Relaxed surfaces of IrB2 (Pmmn)

Miller indices refer to the conventional cell with roughly a = 3.2 Å, b = 4.5 Å, c = 4.0 Å. A slab's termination, or an adsorbate's site, needn't be the most stable one. Unless it was free, the lattice is the bulk crystal's, which may come from another functional.

A (110) slab with OH added as an adsorbate (64 B, 1 H, 32 Ir and 1 O atoms), relaxed in RPBE with the first 48 atoms held:
98
Lattice="5.5512 8.0965 0 -5.5512 8.0965 0 0 0 23.1584" pbc="T T F"
B 0.411 2.626 6.034
B -2.353 5.454 6.04
B -0.698 5.453 5.953
B 3.198 5.454 6.04
B -3.485 10.708 5.95
B 0.411 10.723 6.034
B 2.066 10.708 5.95
B -0.698 13.549 5.953
B 0.484 6.669 6.075
B -2.305 9.495 6.076
B 3.246 9.495 6.076
B 0.484 14.765 6.075
Ir -1.477 3.403 6.472
Ir 1.308 4.671 6.47
Ir -1.455 7.391 6.498
Ir 4.096 7.391 6.498
Ir -4.258 8.778 6.497
Ir 1.293 8.778 6.497
Ir -1.477 11.499 6.472
Ir 1.308 12.767 6.47
B -0.739 1.413 6.84
B -3.499 6.665 6.84
B 2.052 6.665 6.84
B -0.739 9.51 6.84
B -1.309 2.63 8.49
B 1.468 5.441 8.487
B -1.274 6.648 8.517
B 4.277 6.648 8.517
B -4.049 9.52 8.514
B 1.502 9.52 8.514
B -1.309 10.727 8.49
B 1.468 13.537 8.487
Ir -3.294 7.409 8.98
Ir 2.257 7.409 8.98
Ir -0.513 8.76 8.982
Ir 5.038 8.76 8.982
Ir 2.283 3.385 9.051
Ir -0.488 4.69 9.051
Ir 2.283 11.481 9.051
Ir -0.488 12.786 9.051
B 0.266 2.601 9.509
B -2.506 5.474 9.508
B 3.045 5.474 9.508
B 0.248 6.674 9.512
B -2.526 9.493 9.511
B 3.025 9.493 9.511
B 0.266 10.697 9.509
B 0.248 14.771 9.512
B -0.283 1.422 11.092
B -0.27 5.451 11.079
B -3.055 6.641 11.088
B 2.491 6.642 11.086
B -0.284 9.513 11.094
B -3.041 10.719 11.088
B 2.514 10.72 11.084
B -0.264 13.548 11.09
Ir -5.071 7.435 11.543
Ir -2.308 8.73 11.542
Ir 3.249 8.728 11.54
Ir 0.5 3.37 11.604
Ir -2.271 4.713 11.626
Ir 0.475 7.419 11.561
Ir 0.499 11.461 11.612
Ir -2.275 12.804 11.612
B -1.514 2.596 12.076
B 1.255 5.468 12.096
B -1.484 6.665 12.143
B 4.074 6.676 12.109
B -4.256 9.497 12.117
B 1.294 9.489 12.097
B -1.514 10.689 12.087
B 1.265 13.571 12.086
B 0.716 2.635 13.775
B -2.009 5.48 13.756
B 3.48 5.453 13.782
B 0.713 10.721 13.76
Ir -1.321 3.379 14.063
Ir 1.433 4.747 14.094
Ir -1.334 7.474 14.109
Ir 4.235 7.452 14.115
Ir -4.103 8.728 14.13
Ir 1.474 8.734 14.11
Ir -1.326 11.441 14.092
Ir 1.486 12.839 14.096
B 0.651 6.681 14.376
B 2.329 6.667 14.526
B -3.267 10.716 14.535
B 2.285 10.734 14.512
B -0.484 13.542 14.511
B -0.436 1.414 14.554
B -3.202 6.688 14.552
B -0.422 9.512 14.582
B 0.69 14.761 14.638
B -2.078 9.506 14.653
B 3.466 9.534 14.654
B -0.544 5.452 15.036
O -0.759 5.428 16.427
H -0.628 4.549 16.817

A (110) slab with H added as an adsorbate (24 B, 1 H and 12 Ir atoms), relaxed in RPBE with the first 20 atoms held:
37
Lattice="4.0482 5.5512 0 -4.0482 5.5512 0 0 0 20.5581" pbc="T T F"
B -1.43 3.261 6.067
B -2.618 6.037 6.067
B 1.43 6.037 6.067
B -1.43 8.813 6.067
Ir -0.674 1.348 6.502
Ir 0.674 4.124 6.502
Ir -0.674 6.899 6.502
Ir 0.674 9.675 6.502
B 1.393 2.102 6.746
B -1.393 4.877 6.746
B 2.655 4.877 6.746
B 1.393 7.653 6.746
B -2.634 4.285 8.556
B 1.414 4.285 8.556
B -1.414 7.06 8.556
B 2.634 7.06 8.556
Ir 0.668 2.29 9.029
Ir -0.668 5.066 9.029
Ir 3.38 5.066 9.029
Ir 0.668 7.841 9.029
B -1.419 3.065 9.528
B -2.627 5.875 9.522
B 1.44 5.87 9.52
B -1.421 8.625 9.537
B 2.598 5.364 11.244
B -1.434 5.304 11.332
Ir -0.708 3.275 11.518
Ir 0.597 6.048 11.459
Ir -3.428 6.055 11.504
B 1.394 8.018 11.631
Ir -0.723 8.861 11.56
B 1.35 2.511 11.937
B -2.652 4.138 11.959
B 1.388 4.188 11.994
B -1.438 6.903 12.001
B 2.605 6.85 12.353
H 2.663 6.736 13.547

A (110) slab (24 B and 12 Ir atoms), relaxed in RPBE with the first 20 atoms held:
36
Lattice="4.0482 5.5512 0 -4.0482 5.5512 0 0 0 20.5581" pbc="T T F"
B -1.43 3.261 6.067
B -2.618 6.037 6.067
B 1.43 6.037 6.067
B -1.43 8.813 6.067
Ir -0.674 1.348 6.502
Ir 0.674 4.124 6.502
Ir -0.674 6.899 6.502
Ir 0.674 9.675 6.502
B 1.393 2.102 6.746
B -1.393 4.877 6.746
B 2.655 4.877 6.746
B 1.393 7.653 6.746
B -2.634 4.285 8.556
B 1.414 4.285 8.556
B -1.414 7.06 8.556
B 2.634 7.06 8.556
Ir 0.668 2.29 9.029
Ir -0.668 5.066 9.029
Ir 3.38 5.066 9.029
Ir 0.668 7.841 9.029
B -1.41 3.065 9.538
B -2.618 5.874 9.501
B 1.43 5.874 9.501
B -1.41 8.616 9.54
B -1.406 5.247 11.244
B 2.641 5.246 11.24
Ir -3.386 6.063 11.523
Ir 0.664 6.063 11.523
Ir -0.662 3.208 11.565
Ir -0.663 8.76 11.567
B 1.415 2.472 12.015
B -2.604 4.14 12.016
B 1.443 4.14 12.019
B -1.391 6.823 11.97
B 2.66 6.824 11.969
B 1.413 8.022 12.01

A (110) slab with OH added as an adsorbate (24 B, 1 H, 12 Ir and 1 O atoms), relaxed in RPBE with the first 20 atoms held:
38
Lattice="4.0482 5.5512 0 -4.0482 5.5512 0 0 0 20.5581" pbc="T T F"
B -1.43 3.261 6.067
B -2.618 6.037 6.067
B 1.43 6.037 6.067
B -1.43 8.813 6.067
Ir -0.674 1.348 6.502
Ir 0.674 4.124 6.502
Ir -0.674 6.899 6.502
Ir 0.674 9.675 6.502
B 1.393 2.102 6.746
B -1.393 4.877 6.746
B 2.655 4.877 6.746
B 1.393 7.653 6.746
B -2.634 4.285 8.556
B 1.414 4.285 8.556
B -1.414 7.06 8.556
B 2.634 7.06 8.556
Ir 0.668 2.29 9.029
Ir -0.668 5.066 9.029
Ir 3.38 5.066 9.029
Ir 0.668 7.841 9.029
B -1.431 3.09 9.541
B 1.425 5.845 9.538
B -2.628 5.853 9.529
B -1.419 8.628 9.493
B 2.603 5.366 11.221
B 1.387 2.506 11.296
B 1.362 8.04 11.29
Ir -0.688 3.257 11.54
Ir -3.408 6.034 11.53
Ir 0.6 6.013 11.499
Ir -0.716 8.887 11.521
B 1.396 4.14 11.941
B -2.658 4.082 11.991
B -1.429 5.273 12.037
B -1.435 6.948 12.029
B 2.545 6.912 12.411
O 2.599 6.859 13.805
H 1.935 6.266 14.192

A (110) slab with OH added as an adsorbate (24 B, 1 H, 12 Ir and 1 O atoms), relaxed in RPBE with the first 20 atoms held:
38
Lattice="4.0482 5.5512 0 -4.0482 5.5512 0 0 0 20.5581" pbc="T T F"
B -1.43 3.261 6.067
B -2.618 6.037 6.067
B 1.43 6.037 6.067
B -1.43 8.813 6.067
Ir -0.674 1.348 6.502
Ir 0.674 4.124 6.502
Ir -0.674 6.899 6.502
Ir 0.674 9.675 6.502
B 1.393 2.102 6.746
B -1.393 4.877 6.746
B 2.655 4.877 6.746
B 1.393 7.653 6.746
B -2.634 4.285 8.556
B 1.414 4.285 8.556
B -1.414 7.06 8.556
B 2.634 7.06 8.556
Ir 0.668 2.29 9.029
Ir -0.668 5.066 9.029
Ir 3.38 5.066 9.029
Ir 0.668 7.841 9.029
B -1.42 3.078 9.528
B -2.63 5.853 9.495
B 1.431 5.865 9.542
B -1.424 8.621 9.534
B 1.442 2.593 11.226
B -1.394 5.283 11.302
B 2.677 5.264 11.295
Ir -0.643 3.259 11.535
Ir 0.677 6.036 11.544
Ir -3.336 6.115 11.52
Ir -0.608 8.792 11.49
B -1.4 6.92 11.944
B -2.62 4.171 12.029
B 2.654 6.86 11.993
B 1.419 8.048 12.035
B 1.501 4.128 12.412
O 1.556 3.996 13.803
H 0.842 4.477 14.252

A (110) slab with O added as an adsorbate (24 B, 12 Ir and 1 O atoms), relaxed in RPBE with the first 20 atoms held:
37
Lattice="4.0482 5.5512 0 -4.0482 5.5512 0 0 0 20.5581" pbc="T T F"
B -1.43 3.261 6.067
B -2.618 6.037 6.067
B 1.43 6.037 6.067
B -1.43 8.813 6.067
Ir -0.674 1.348 6.502
Ir 0.674 4.124 6.502
Ir -0.674 6.899 6.502
Ir 0.674 9.675 6.502
B 1.393 2.102 6.746
B -1.393 4.877 6.746
B 2.655 4.877 6.746
B 1.393 7.653 6.746
B -2.634 4.285 8.556
B 1.414 4.285 8.556
B -1.414 7.06 8.556
B 2.634 7.06 8.556
Ir 0.668 2.29 9.029
Ir -0.668 5.066 9.029
Ir 3.38 5.066 9.029
Ir 0.668 7.841 9.029
B -2.636 5.845 9.523
B 1.414 5.837 9.537
B -1.439 8.654 9.515
B -1.419 3.086 9.567
B 1.439 2.531 11.075
B 1.417 8.071 11.287
Ir 0.702 6.024 11.536
Ir -0.649 8.848 11.489
Ir -0.63 3.258 11.621
Ir -3.361 6.09 11.56
B -1.386 5.299 11.767
B 2.634 5.228 11.87
B -2.665 4.143 11.983
B 2.614 6.901 12.001
B -1.428 6.977 11.992
B 1.407 4.088 12.526
O 0.736 3.565 13.519

A (110) slab with CO added as an adsorbate (24 B, 1 C, 12 Ir and 1 O atoms), relaxed in RPBE with the first 20 atoms held:
38
Lattice="4.0482 5.5512 0 -4.0482 5.5512 0 0 0 20.5581" pbc="T T F"
B -1.43 3.261 6.067
B -2.618 6.037 6.067
B 1.43 6.037 6.067
B -1.43 8.813 6.067
Ir -0.674 1.348 6.502
Ir 0.674 4.124 6.502
Ir -0.674 6.899 6.502
Ir 0.674 9.675 6.502
B 1.393 2.102 6.746
B -1.393 4.877 6.746
B 2.655 4.877 6.746
B 1.393 7.653 6.746
B -2.634 4.285 8.556
B 1.414 4.285 8.556
B -1.414 7.06 8.556
B 2.634 7.06 8.556
Ir 0.668 2.29 9.029
Ir -0.668 5.066 9.029
Ir 3.38 5.066 9.029
Ir 0.668 7.841 9.029
B -1.42 3.072 9.52
B -2.631 5.849 9.482
B 1.439 5.868 9.509
B -1.415 8.62 9.525
B 1.455 2.593 11.233
B -1.367 5.284 11.289
B 2.655 5.287 11.27
Ir -0.652 3.233 11.542
Ir -3.333 6.107 11.515
Ir 0.682 6.153 11.503
Ir -0.577 8.785 11.507
B -1.394 6.912 11.926
B -2.582 4.196 12.039
B 2.68 6.866 11.963
B 1.439 8.08 12.033
B 1.479 4.147 12.185
C 1.452 4.128 13.685
O 1.422 4.119 14.843
